Relaxed point defects in CdMg7Cu8P8 (Pm)

Each is one defect in a periodic cell, named by the atoms that it adds and removes. Nearby atoms may have rearranged, and its site needn't be the most stable one. Unless it was free, the lattice is the bulk crystal's, which may come from another functional.

Mg in place of one Cu atom (Cd4Cu31Mg29P32, charge +1), loosely relaxed in r2SCAN:
96
Lattice="-0.0285 7.694 -7.0894 -0.0285 -7.694 -7.0894 -13.0837 0 -0.0069" pbc="T T T"
Cu -12.333 -0.013 -13.745
Cu -5.791 0 -13.737
P -8.19 -0.005 -13.311
P -1.67 -0.013 -13.325
Mg -6.801 -1.924 -11.904
Mg -0.268 -1.911 -11.918
Mg -6.796 1.92 -11.907
Mg -0.236 1.919 -11.941
P -11.411 -0.005 -11.536
P -4.949 0.001 -11.496
Cu -9.007 -0.008 -11.061
Cu -2.574 -0.015 -11.118
Cu -10.624 -1.925 -10.173
Cu -4.219 -1.925 -10.191
Cu -10.619 1.922 -10.191
Cu -4.206 1.924 -10.206
P -1.781 1.927 -9.851
P -8.237 -1.926 -9.761
P -1.792 -1.914 -9.807
P -8.235 1.918 -9.76
Cd -12.938 -3.836 -9.355
Cd -12.87 -0.069 -9.432
Cd -12.88 3.93 -9.43
Mg -6.392 -3.851 -9.34
Mg -6.387 0 -9.349
Mg -6.385 3.847 -9.347
Mg -3.123 -3.842 -8.359
Mg -3.164 -0.056 -8.385
Mg -3.164 3.909 -8.386
Mg -9.631 -3.848 -8.339
Mg -9.608 -0.007 -8.345
Mg -9.609 3.849 -8.345
P -11.463 -5.773 -7.881
P -4.983 -5.769 -7.924
P -11.445 -1.927 -7.878
P -4.99 -1.928 -7.93
P -11.481 1.916 -7.89
P -4.961 1.925 -7.936
P -11.447 5.76 -7.88
P -4.989 5.776 -7.931
Cu -0.854 -1.898 -7.552
Mg -0.915 1.924 -7.552
Cu -7.396 -5.763 -7.515
Cu -0.869 -5.768 -7.535
Cu -7.399 -1.923 -7.516
Cu -7.381 1.93 -7.519
Cu -7.397 5.761 -7.516
Cu -0.859 5.756 -7.545
Cu -5.763 0.001 -6.65
Cu -5.763 -3.85 -6.636
Cu -12.303 -3.847 -6.642
Cu -12.282 -0.035 -6.615
Cu -5.761 3.843 -6.639
Cu -12.282 3.862 -6.621
P -8.163 -3.846 -6.217
P -1.641 -3.833 -6.238
P -8.169 0.006 -6.213
P -1.656 -0.009 -6.195
P -8.169 3.838 -6.212
P -1.658 3.853 -6.197
Mg -9.989 -5.777 -5.797
Mg -3.495 -5.771 -5.814
Mg -9.994 -1.925 -5.777
Mg -3.528 -1.94 -5.802
Mg -10.015 1.916 -5.77
Mg -3.566 1.925 -5.765
Mg -9.995 5.761 -5.781
Mg -3.526 5.783 -5.801
Mg -6.773 -1.925 -4.814
Mg -0.239 -1.942 -4.827
Mg -6.782 1.921 -4.809
Mg -0.201 1.92 -4.704
P -11.382 -3.855 -4.439
P -4.921 -3.849 -4.405
P -11.401 -0.015 -4.395
P -4.934 0.003 -4.403
P -11.405 3.85 -4.401
P -4.932 3.85 -4.401
Cu -8.978 -3.853 -3.969
Cu -2.544 -3.835 -4.031
Cu -8.991 -0.002 -3.958
Cu -2.565 -0.01 -3.984
Cu -8.993 3.84 -3.965
Cu -2.557 3.853 -3.979
Cu -10.591 -1.932 -3.082
Cu -4.192 -1.915 -3.106
Cu -10.605 1.93 -3.076
Cu -4.189 1.933 -3.083
P -8.207 -1.927 -2.67
P -1.766 -1.922 -2.718
P -8.213 1.921 -2.668
P -1.778 1.926 -2.695
Cd -12.909 -0.001 -2.267
Mg -6.364 0.007 -2.252
Mg -9.605 0.002 -1.25
Mg -3.096 0.002 -1.27

Cu in place of one P atom (Cd4Cu33Mg28P31, charge +2), relaxed in r2SCAN:
96
Lattice="-0.0285 7.694 -7.0894 -0.0285 -7.694 -7.0894 -13.0837 0 -0.0069" pbc="T T T"
Cu -12.319 0.029 -13.696
Cu -5.772 -0.004 -13.736
P -8.181 -0.002 -13.32
P -1.671 0.007 -13.305
Mg -6.787 -1.929 -11.909
Mg -0.272 -1.875 -11.894
Mg -6.802 1.919 -11.912
Mg -0.3 1.925 -11.906
P -4.956 -0.008 -11.488
P -11.407 0.017 -11.449
Cu -8.966 -0.008 -11.072
Cu -2.568 0 -11.085
Cu -10.638 -1.946 -10.185
Cu -4.194 -1.93 -10.184
Cu -10.622 1.917 -10.212
Cu -4.274 1.914 -10.199
P -8.245 -1.939 -9.771
P -1.773 -1.922 -9.8
P -1.82 1.919 -9.795
P -8.295 1.916 -9.733
Cd -12.949 -3.853 -9.377
Mg -6.369 -3.855 -9.346
Cd -12.919 0.048 -9.317
Mg -6.394 -0.022 -9.337
Cd -12.913 3.788 -9.32
Mg -6.391 3.859 -9.337
Mg -9.608 -3.862 -8.351
Mg -3.113 -3.858 -8.37
Mg -9.653 -0.015 -8.358
Mg -3.139 -0.015 -8.369
Mg -9.648 3.87 -8.367
Mg -3.144 3.859 -8.37
P -11.448 -5.771 -7.873
P -4.978 -5.774 -7.94
P -4.982 -1.933 -7.933
Cu -11.636 1.919 -7.888
P -4.991 1.919 -7.936
P -11.48 5.765 -7.854
P -4.985 5.771 -7.935
P -11.468 -1.929 -7.846
Cu -7.384 -5.77 -7.532
Cu -0.87 -5.771 -7.549
Cu -0.877 -1.955 -7.535
Cu -7.396 -1.926 -7.523
Cu -7.37 1.926 -7.52
Cu -1.066 1.936 -7.526
Cu -7.4 5.757 -7.517
Cu -0.865 5.814 -7.528
Cu -5.741 -0.006 -6.65
Cu -12.305 -3.875 -6.616
Cu -5.743 -3.854 -6.637
Cu -12.292 -0.08 -6.592
Cu -5.747 3.843 -6.638
Cu -12.311 3.91 -6.598
P -8.151 -3.852 -6.225
P -1.648 -3.851 -6.213
P -8.171 0.013 -6.245
P -1.607 0.003 -6.232
P -8.18 3.829 -6.238
P -1.625 3.852 -6.241
Mg -9.969 -5.775 -5.797
Mg -3.519 -5.777 -5.812
Mg -9.952 -1.934 -5.781
Mg -3.516 -1.946 -5.808
Mg -10.021 1.916 -5.784
Mg -3.526 1.923 -5.803
Mg -9.964 5.772 -5.782
Mg -3.522 5.79 -5.807
Mg -0.22 1.927 -4.857
Mg -0.247 -1.975 -4.794
Mg -6.754 -1.924 -4.821
Mg -6.763 1.92 -4.823
P -11.389 -3.871 -4.362
P -4.922 -3.849 -4.397
P -11.387 0.009 -4.415
P -4.904 -0.004 -4.413
P -11.399 3.844 -4.42
P -4.91 3.849 -4.413
Cu -8.937 -3.851 -3.978
Cu -2.533 -3.857 -3.99
Cu -8.979 -0.005 -3.991
Cu -2.516 -0.012 -4.026
Cu -8.985 3.841 -3.984
Cu -2.52 3.849 -4.035
Cu -10.619 -1.902 -3.117
Cu -4.163 -1.921 -3.1
Cu -10.621 1.934 -3.089
Cu -4.173 1.92 -3.111
P -8.219 -1.914 -2.682
P -1.748 -1.932 -2.703
P -8.208 1.918 -2.689
P -1.758 1.923 -2.731
Cd -12.923 0.013 -2.286
Mg -6.342 -0.002 -2.258
Mg -9.586 0.008 -1.266
Mg -3.084 0.006 -1.278

Cu in place of one P atom (Cd4Cu33Mg28P31, charge -2), relaxed in r2SCAN:
96
Lattice="-0.0285 7.694 -7.0894 -0.0285 -7.694 -7.0894 -13.0837 0 -0.0069" pbc="T T T"
Cu -5.787 -0.012 -13.752
Cu -12.346 0.027 -13.699
P -8.192 0.005 -13.325
P -1.683 0.014 -13.305
Mg -6.807 -1.937 -11.91
Mg -0.275 -1.894 -11.899
Mg -6.762 1.917 -11.92
Mg -0.278 1.909 -11.854
P -11.435 0.006 -11.481
P -4.956 -0.025 -11.508
Cu -9.001 -0.006 -11.075
Cu -2.576 0.002 -11.079
Cu -10.638 -1.933 -10.18
Cu -4.171 -1.931 -10.176
Cu -10.519 1.919 -10.195
Cu -4.222 1.929 -10.198
P -8.25 -1.92 -9.769
P -1.747 -1.899 -9.779
P -8.157 1.913 -9.803
P -1.839 1.915 -9.8
Cd -12.897 -3.842 -9.371
Mg -6.39 -0.009 -9.359
Mg -6.392 3.847 -9.357
Mg -6.391 -3.845 -9.349
Cd -12.808 0.101 -9.238
Cd -12.842 3.752 -9.229
Mg -3.072 -3.848 -8.372
Mg -3.082 0.002 -8.352
Mg -3.092 3.841 -8.353
Mg -9.629 -3.872 -8.345
Mg -9.77 0.091 -8.323
Mg -9.753 3.747 -8.328
P -11.445 -5.77 -7.885
P -4.959 -5.774 -7.937
P -4.973 -1.934 -7.943
Cu -11.589 1.924 -7.884
P -4.975 1.917 -7.936
P -4.986 5.767 -7.946
P -11.462 5.866 -7.874
P -11.429 -2.048 -7.849
Cu -7.376 -5.771 -7.534
Cu -0.845 -5.763 -7.531
Cu -0.838 -1.967 -7.521
Cu -7.396 -1.929 -7.526
Cu -7.36 1.919 -7.542
Cu -0.96 1.927 -7.523
Cu -7.413 5.763 -7.528
Cu -0.861 5.803 -7.535
Cu -5.75 -3.854 -6.652
Cu -5.76 -0.011 -6.655
Cu -12.303 -3.895 -6.579
Cu -12.369 -0.038 -6.62
Cu -5.754 3.845 -6.645
Cu -12.343 3.891 -6.608
P -8.173 -0.005 -6.253
P -8.151 -3.856 -6.224
P -1.646 -3.869 -6.206
P -1.703 -0.072 -6.178
P -8.162 3.84 -6.241
P -1.711 3.921 -6.183
Mg -10.074 1.938 -5.878
Mg -10.005 -5.773 -5.779
Mg -3.495 -5.772 -5.797
Mg -9.994 -1.946 -5.785
Mg -3.518 -1.934 -5.802
Mg -3.485 1.922 -5.81
Mg -10.018 5.783 -5.795
Mg -3.526 5.773 -5.804
Mg -0.225 1.931 -4.949
Mg -0.241 -1.959 -4.801
Mg -6.775 -1.919 -4.822
Mg -6.79 1.919 -4.831
P -11.405 0.008 -4.464
P -11.4 -3.875 -4.357
P -4.924 -3.83 -4.416
P -4.956 0.018 -4.395
P -11.399 3.847 -4.445
P -4.95 3.838 -4.397
Cu -8.952 -3.852 -3.975
Cu -2.535 -3.858 -3.976
Cu -9.01 -0.005 -4.011
Cu -2.566 -0.031 -3.987
Cu -8.999 3.851 -3.998
Cu -2.567 3.888 -3.988
Cu -10.619 -1.92 -3.105
Cu -4.17 -1.917 -3.097
Cu -10.619 1.921 -3.138
Cu -4.13 1.927 -3.099
P -8.227 -1.919 -2.687
P -1.742 -1.936 -2.698
P -8.214 1.917 -2.684
P -1.715 1.926 -2.739
Cd -12.876 0.003 -2.294
Mg -6.37 -0.005 -2.261
Mg -9.623 0.015 -1.263
Mg -3.056 -0.002 -1.283

Cu in place of one P atom (Cd4Cu33Mg28P31, charge +1, atomic moments summing to 0.6 μB), relaxed in r2SCAN:
96
Lattice="-0.0285 7.694 -7.0894 -0.0285 -7.694 -7.0894 -13.0837 0 -0.0069" pbc="T T T"
Cu -12.336 0.034 -13.69
Cu -5.77 -0.005 -13.738
P -8.179 0.002 -13.318
P -1.676 0.003 -13.302
Mg -6.788 -1.931 -11.908
Mg -0.263 -1.878 -11.893
Mg -6.805 1.919 -11.906
Mg -0.296 1.925 -11.892
P -11.415 0.022 -11.452
P -4.956 -0.01 -11.487
Cu -8.972 -0.007 -11.072
Cu -2.566 0.007 -11.077
Cu -10.644 -1.942 -10.187
Cu -4.181 -1.932 -10.183
Cu -10.597 1.935 -10.228
Cu -4.278 1.921 -10.196
P -8.248 -1.936 -9.769
P -1.763 -1.913 -9.797
P -1.824 1.927 -9.796
P -8.286 1.916 -9.732
Cd -12.94 -3.855 -9.371
Mg -6.37 -3.852 -9.346
Mg -6.402 -0.018 -9.338
Cd -12.876 0.075 -9.283
Cd -12.866 3.787 -9.304
Mg -6.402 3.859 -9.334
Mg -3.101 -3.856 -8.373
Mg -9.703 -0.014 -8.352
Mg -3.13 -0.016 -8.367
Mg -3.126 3.853 -8.368
Mg -9.621 -3.866 -8.346
Mg -9.708 3.85 -8.339
P -11.451 -5.776 -7.878
P -4.971 -5.774 -7.942
P -4.984 -1.932 -7.935
Cu -11.626 1.926 -7.89
P -4.99 1.919 -7.933
P -11.475 5.83 -7.851
P -4.977 5.768 -7.933
P -11.464 -1.986 -7.843
Cu -7.379 -5.77 -7.532
Cu -0.871 -5.776 -7.545
Cu -0.871 -1.959 -7.532
Cu -7.401 -1.924 -7.524
Cu -7.376 1.93 -7.518
Cu -1.074 1.9 -7.534
Cu -7.401 5.761 -7.518
Cu -0.866 5.798 -7.532
Cu -5.749 -0.006 -6.651
Cu -12.309 -3.889 -6.605
Cu -5.745 -3.854 -6.639
Cu -12.297 -0.061 -6.628
Cu -5.745 3.845 -6.637
Cu -12.267 3.921 -6.61
P -8.148 -3.853 -6.223
P -1.655 -3.859 -6.212
P -8.183 0.013 -6.25
P -1.641 -0.034 -6.216
P -8.172 3.84 -6.235
P -1.607 3.842 -6.241
Mg -9.98 -5.772 -5.8
Mg -3.517 -5.776 -5.808
Mg -9.967 -1.941 -5.785
Mg -3.516 -1.944 -5.807
Mg -10.038 1.933 -5.81
Mg -3.515 1.917 -5.804
Mg -9.972 5.783 -5.782
Mg -3.507 5.782 -5.806
Mg -0.213 1.912 -4.883
Mg -0.244 -1.966 -4.805
Mg -6.766 -1.921 -4.818
Mg -6.768 1.924 -4.824
P -11.39 -3.861 -4.378
P -4.931 -3.845 -4.397
P -11.389 0.007 -4.434
P -4.923 -0.001 -4.407
P -11.396 3.845 -4.424
P -4.905 3.849 -4.41
Cu -2.541 -3.859 -3.986
Cu -8.938 -3.849 -3.972
Cu -8.985 -0.001 -3.999
Cu -2.531 -0.022 -4.016
Cu -8.988 3.842 -3.985
Cu -2.51 3.852 -4.031
Cu -10.619 -1.901 -3.116
Cu -4.164 -1.922 -3.099
Cu -10.623 1.926 -3.104
Cu -4.158 1.921 -3.11
P -8.225 -1.914 -2.678
P -1.742 -1.94 -2.703
P -8.209 1.921 -2.687
P -1.744 1.918 -2.735
Cd -12.907 0.005 -2.291
Mg -6.35 -0.002 -2.257
Mg -9.595 0.015 -1.263
Mg -3.074 0.002 -1.279

Cu in place of one P atom (Cd4Cu33Mg28P31, charge -1, atomic moments summing to 0.5 μB), relaxed in r2SCAN:
96
Lattice="-0.0285 7.694 -7.0894 -0.0285 -7.694 -7.0894 -13.0837 0 -0.0069" pbc="T T T"
Cu -12.35 0.038 -13.686
Cu -5.776 -0.009 -13.745
P -8.184 0.007 -13.321
P -1.682 0.006 -13.301
Mg -6.798 -1.934 -11.909
Mg -0.265 -1.891 -11.897
Mg -6.785 1.918 -11.909
Mg -0.287 1.922 -11.866
P -11.429 0.022 -11.463
P -4.957 -0.019 -11.496
Cu -8.99 -0.005 -11.075
Cu -2.572 0.007 -11.074
Cu -10.644 -1.933 -10.188
Cu -4.169 -1.932 -10.179
Cu -10.545 1.94 -10.225
Cu -4.245 1.929 -10.196
P -8.251 -1.927 -9.77
P -1.751 -1.902 -9.787
P -8.22 1.915 -9.766
P -1.835 1.925 -9.797
Cd -12.913 -3.85 -9.371
Mg -6.381 -3.846 -9.348
Mg -6.4 -0.011 -9.349
Cd -12.825 3.765 -9.259
Mg -6.403 3.853 -9.345
Cd -12.829 0.096 -9.245
Mg -3.081 -3.851 -8.374
Mg -3.1 -0.007 -8.356
Mg -3.1 3.842 -8.36
Mg -9.63 -3.87 -8.344
Mg -9.761 0.038 -8.333
Mg -9.763 3.798 -8.32
P -11.451 -5.772 -7.884
P -4.961 -5.774 -7.94
P -4.979 -1.932 -7.94
Cu -11.599 1.921 -7.885
P -4.982 1.918 -7.933
P -4.978 5.765 -7.937
P -11.468 5.886 -7.858
P -11.446 -2.042 -7.85
Cu -7.374 -5.769 -7.533
Cu -0.861 -5.771 -7.538
Cu -0.854 -1.966 -7.525
Cu -7.4 -1.926 -7.527
Cu -7.371 1.926 -7.528
Cu -1.011 1.889 -7.532
Cu -7.408 5.766 -7.524
Cu -0.865 5.793 -7.535
Cu -5.757 -0.008 -6.653
Cu -12.311 -3.895 -6.589
Cu -5.747 -3.853 -6.647
Cu -12.328 -0.051 -6.634
Cu -5.75 3.845 -6.641
Cu -12.281 3.911 -6.621
P -8.18 0.002 -6.253
P -8.148 -3.855 -6.224
P -1.654 -3.869 -6.209
P -1.687 -0.072 -6.184
P -8.165 3.845 -6.238
P -1.653 3.872 -6.214
Mg -10.06 1.938 -5.859
Mg -9.998 -5.768 -5.794
Mg -3.506 -5.774 -5.799
Mg -9.988 -1.947 -5.791
Mg -3.52 -1.941 -5.803
Mg -3.492 1.914 -5.808
Mg -9.997 5.789 -5.788
Mg -3.506 5.769 -5.805
Mg -0.214 1.913 -4.931
Mg -0.242 -1.958 -4.805
Mg -6.777 -1.918 -4.818
Mg -6.78 1.923 -4.828
P -11.397 0.005 -4.454
P -11.393 -3.858 -4.381
P -4.936 -3.835 -4.405
P -4.949 0.009 -4.397
P -11.395 3.848 -4.441
P -4.926 3.844 -4.403
Cu -2.544 -3.86 -3.979
Cu -8.944 -3.846 -3.972
Cu -8.999 0 -4.009
Cu -2.563 -0.036 -3.993
Cu -8.995 3.847 -3.994
Cu -2.532 3.873 -4.006
Cu -10.621 -1.908 -3.111
Cu -4.17 -1.923 -3.094
Cu -10.623 1.921 -3.13
Cu -4.135 1.925 -3.105
P -8.23 -1.914 -2.68
P -1.738 -1.944 -2.697
P -8.211 1.923 -2.686
P -1.723 1.92 -2.741
Cd -12.883 0.002 -2.293
Mg -6.364 -0.003 -2.257
Mg -9.613 0.023 -1.262
Mg -3.059 -0.004 -1.281

Cu in place of one Mg atom (Cd4Cu33Mg27P32, charge -1), relaxed in r2SCAN:
96
Lattice="-0.0285 7.694 -7.0894 -0.0285 -7.694 -7.0894 -13.0837 0 -0.0069" pbc="T T T"
Cu -5.789 0.004 -13.745
Cu -12.355 0.048 -13.643
P -8.194 0.013 -13.299
P -1.676 -0.032 -13.333
Cu -1.132 1.92 -12.031
Mg -6.794 -1.921 -11.901
Mg -0.251 -1.908 -11.924
Mg -6.826 1.924 -11.897
P -11.379 -0.033 -11.481
P -4.965 0.007 -11.497
Cu -2.599 -0.013 -11.103
Cu -8.988 -0.018 -11.04
Cu -10.59 -1.931 -10.174
Cu -4.186 -1.924 -10.19
Cu -10.635 1.931 -10.174
Cu -4.243 1.936 -10.166
P -1.767 -1.911 -9.814
P -1.837 1.934 -9.788
P -8.204 -1.943 -9.746
P -8.233 1.924 -9.745
Cd -12.946 0.101 -9.47
Cd -12.943 3.768 -9.464
Cd -12.896 -3.832 -9.345
Mg -6.37 -3.842 -9.348
Mg -6.385 0.007 -9.338
Mg -6.384 3.85 -9.335
Mg -3.082 -3.842 -8.376
Mg -3.097 0.004 -8.372
Mg -3.097 3.856 -8.372
Mg -9.638 -3.85 -8.325
Mg -9.648 -0.005 -8.345
Mg -9.645 3.86 -8.345
P -4.976 -5.767 -7.958
P -11.452 -5.773 -7.879
P -11.444 -1.925 -7.887
P -4.961 -1.918 -7.933
P -11.446 1.925 -7.876
P -4.981 1.927 -7.912
P -11.444 5.768 -7.884
P -4.961 5.773 -7.934
Cu -0.8 -1.885 -7.578
Cu -0.797 5.745 -7.583
Cu -7.391 -5.76 -7.519
Cu -0.832 -5.768 -7.532
Cu -7.379 -1.931 -7.507
Cu -7.397 1.933 -7.505
Cu -0.83 1.925 -7.542
Cu -7.377 5.781 -7.504
Cu -12.288 -0.002 -6.665
Cu -12.289 3.846 -6.652
Cu -12.328 -3.898 -6.563
Cu -5.763 -3.849 -6.645
Cu -5.763 -0.003 -6.647
Cu -5.76 3.85 -6.635
P -8.166 -3.853 -6.211
P -1.649 -3.815 -6.245
P -8.172 -0.003 -6.215
P -1.629 0.004 -6.236
P -1.631 3.846 -6.239
P -8.17 3.857 -6.213
Mg -3.59 -5.769 -5.819
Mg -10.021 -1.939 -5.772
Mg -3.483 -1.921 -5.817
Mg -10.013 1.922 -5.771
Mg -3.479 1.924 -5.815
Mg -10.019 5.783 -5.77
Mg -3.483 5.77 -5.815
Mg -10.095 -5.774 -5.739
Mg -6.768 -1.921 -4.812
Mg -0.222 -1.939 -4.836
Mg -6.761 1.923 -4.818
Mg -0.225 1.922 -4.825
P -11.355 -3.819 -4.397
P -4.937 -3.844 -4.408
P -11.403 0.003 -4.42
P -4.912 0.001 -4.411
P -11.403 3.841 -4.417
P -4.909 3.851 -4.409
Cu -8.964 -3.836 -3.959
Cu -2.571 -3.828 -4.015
Cu -8.993 0.001 -3.96
Cu -2.516 0 -4.015
Cu -8.993 3.843 -3.966
Cu -2.514 3.845 -4.013
Cu -10.564 -1.921 -3.087
Cu -4.157 -1.909 -3.104
Cu -10.597 1.931 -3.077
Cu -4.147 1.926 -3.117
P -8.176 -1.905 -2.655
P -1.738 -1.922 -2.726
P -8.199 1.924 -2.675
P -1.74 1.928 -2.717
Cd -12.864 0 -2.256
Mg -6.343 0.002 -2.26
Mg -3.054 0.005 -1.287
Mg -9.61 0.008 -1.235

Cd in place of one P atom (Cd5Cu32Mg28P31, charge +1), loosely relaxed in r2SCAN:
96
Lattice="-0.0285 7.694 -7.0894 -0.0285 -7.694 -7.0894 -13.0837 0 -0.0069" pbc="T T T"
Cu -12.342 0.04 -13.668
Cu -5.763 -0.004 -13.745
P -8.174 0.007 -13.332
P -1.678 0.007 -13.289
Mg -6.773 -1.924 -11.92
Mg -0.281 -1.856 -11.876
Mg -6.791 1.921 -11.916
Mg -0.282 1.933 -11.868
P -4.948 -0.008 -11.497
P -11.421 0.047 -11.426
Cu -8.959 -0.006 -11.096
Cu -2.563 0.013 -11.067
Cu -10.509 1.961 -10.312
Cu -10.663 -1.928 -10.204
Cu -4.187 -1.931 -10.191
Cu -4.269 1.931 -10.201
P -8.242 -1.934 -9.787
P -1.787 -1.941 -9.802
P -8.233 1.919 -9.751
P -1.841 1.941 -9.793
Cd -12.933 -3.872 -9.371
Mg -6.371 -3.854 -9.357
Mg -6.389 -0.009 -9.355
Cd -12.94 3.907 -9.356
Cd -12.968 -0.015 -9.288
Mg -6.391 3.859 -9.347
Mg -9.637 -3.866 -8.351
Mg -3.104 -3.873 -8.375
Mg -9.615 -0.097 -8.392
Mg -3.161 -0.031 -8.363
Mg -3.135 3.848 -8.365
Mg -9.643 3.909 -8.35
P -11.457 -5.786 -7.882
P -4.976 -5.776 -7.949
P -11.459 -2.012 -7.859
P -5 -1.94 -7.95
Cd -11.624 1.932 -7.878
P -4.996 1.918 -7.939
P -4.977 5.769 -7.937
P -11.469 5.873 -7.855
Cu -7.385 -5.77 -7.544
Cu -0.87 -5.785 -7.54
Cu -0.919 -2.016 -7.534
Cu -7.4 -1.926 -7.54
Cu -1.186 1.819 -7.521
Cu -7.365 1.935 -7.519
Cu -7.393 5.777 -7.534
Cu -0.914 5.827 -7.521
Cu -5.749 -3.862 -6.652
Cu -5.752 -0.01 -6.654
Cu -12.303 -3.896 -6.604
Cu -12.404 -0.164 -6.622
Cu -5.731 3.849 -6.644
Cu -12.316 4.074 -6.568
P -8.179 0.008 -6.256
P -1.658 -3.885 -6.207
P -8.148 -3.848 -6.241
P -1.715 -0.106 -6.192
P -1.607 3.826 -6.248
P -8.141 3.865 -6.229
Mg -9.969 -5.767 -5.832
Mg -3.517 -5.776 -5.806
Mg -3.543 -1.961 -5.813
Mg -9.988 -1.944 -5.796
Mg -3.523 1.901 -5.808
Mg -9.979 5.802 -5.782
Mg -3.501 5.777 -5.808
Mg -9.904 1.961 -5.72
Mg -0.23 1.89 -4.907
Mg -0.273 -1.972 -4.816
Mg -6.773 -1.926 -4.827
Mg -6.745 1.93 -4.823
P -11.401 0.013 -4.461
P -11.384 -3.846 -4.389
P -4.937 -3.841 -4.411
P -4.951 0 -4.402
P -4.895 3.848 -4.415
P -11.401 3.857 -4.431
Cu -2.556 -3.855 -3.983
Cu -8.922 -3.836 -3.993
Cu -8.993 -0.01 -4.004
Cu -2.572 -0.03 -4.003
Cu -2.504 3.836 -4.043
Cu -8.991 3.868 -3.981
Cu -10.639 -1.892 -3.128
Cu -4.187 -1.924 -3.099
Cu -10.647 1.922 -3.106
Cu -4.152 1.922 -3.112
P -8.232 -1.907 -2.687
P -1.765 -1.918 -2.7
P -8.224 1.929 -2.704
P -1.74 1.908 -2.739
Cd -12.892 0.005 -2.3
Mg -6.362 0.003 -2.262
Mg -9.6 0.023 -1.27
Mg -3.077 0.009 -1.272

Cd in place of one P atom (Cd5Cu32Mg28P31, charge +3), relaxed in r2SCAN:
96
Lattice="-0.0285 7.694 -7.0894 -0.0285 -7.694 -7.0894 -13.0837 0 -0.0069" pbc="T T T"
Cu -12.311 0.026 -13.694
Cu -5.77 0.001 -13.742
P -8.182 -0.006 -13.333
P -1.671 0.02 -13.298
Mg -6.78 -1.923 -11.92
Mg -0.302 -1.86 -11.892
Mg -6.796 1.92 -11.921
Mg -0.284 1.929 -11.905
P -4.953 -0.005 -11.497
P -11.407 0.018 -11.444
Cu -8.954 -0.01 -11.092
Cu -2.575 -0.002 -11.083
Cu -10.56 1.924 -10.306
Cu -10.649 -1.943 -10.201
Cu -4.217 -1.927 -10.191
Cu -4.269 1.912 -10.206
P -1.809 -1.955 -9.807
P -8.238 -1.945 -9.783
P -1.819 1.919 -9.799
P -8.275 1.918 -9.735
Cd -12.951 -3.862 -9.382
Cd -13.022 -0.067 -9.382
Cd -13.014 3.9 -9.373
Mg -6.371 -3.861 -9.35
Mg -6.381 -0.02 -9.347
Mg -6.377 3.857 -9.348
Mg -9.612 -3.862 -8.357
Mg -3.128 -3.871 -8.366
Mg -9.544 -0.102 -8.389
Mg -3.168 -0.025 -8.371
Mg -3.174 3.871 -8.37
Mg -9.546 3.958 -8.399
P -11.458 -5.768 -7.873
P -4.989 -5.775 -7.945
P -11.461 -1.927 -7.864
P -4.99 -1.936 -7.937
Cd -11.628 1.911 -7.876
P -4.995 1.919 -7.943
P -11.478 5.764 -7.864
P -4.995 5.775 -7.939
Cu -7.396 -5.775 -7.541
Cu -0.872 -5.769 -7.547
Cu -0.923 -1.989 -7.545
Cu -7.386 -1.932 -7.529
Cu -7.361 1.925 -7.518
Cu -1.201 1.943 -7.531
Cu -7.392 5.767 -7.527
Cu -0.905 5.847 -7.522
Cu -5.732 -0.007 -6.652
Cu -12.299 -3.865 -6.621
Cu -5.739 -3.86 -6.642
Cu -12.359 -0.211 -6.55
Cu -5.739 3.844 -6.641
Cu -12.383 4.024 -6.559
P -8.146 -3.85 -6.24
P -1.65 -3.856 -6.211
P -8.157 0.003 -6.237
P -1.624 -0.005 -6.235
P -8.17 3.838 -6.239
P -1.647 3.862 -6.237
Mg -9.951 -5.772 -5.832
Mg -3.52 -5.776 -5.816
Mg -3.523 -1.951 -5.814
Mg -9.959 -1.939 -5.786
Mg -3.546 1.923 -5.802
Mg -9.971 5.777 -5.787
Mg -3.531 5.797 -5.812
Mg -9.89 1.912 -5.663
Mg -0.238 1.926 -4.856
Mg -0.282 -1.994 -4.791
Mg -6.744 -1.929 -4.831
Mg -6.739 1.921 -4.819
P -11.393 -3.866 -4.358
P -4.913 -3.852 -4.404
P -11.394 0.003 -4.421
P -4.902 -0.004 -4.417
P -11.406 3.847 -4.429
P -4.915 3.85 -4.415
Cu -2.536 -3.852 -3.99
Cu -8.921 -3.844 -4.002
Cu -8.977 -0.028 -3.979
Cu -2.524 -0.001 -4.031
Cu -2.537 3.834 -4.041
Cu -8.983 3.859 -3.979
Cu -10.632 -1.901 -3.127
Cu -4.184 -1.919 -3.106
Cu -10.645 1.936 -3.077
Cu -4.18 1.919 -3.111
P -8.211 -1.908 -2.695
P -1.781 -1.902 -2.701
P -8.224 1.917 -2.704
P -1.764 1.923 -2.729
Cd -12.924 0.021 -2.285
Mg -6.343 0.002 -2.264
Mg -9.595 0.009 -1.271
Mg -3.095 0.02 -1.271
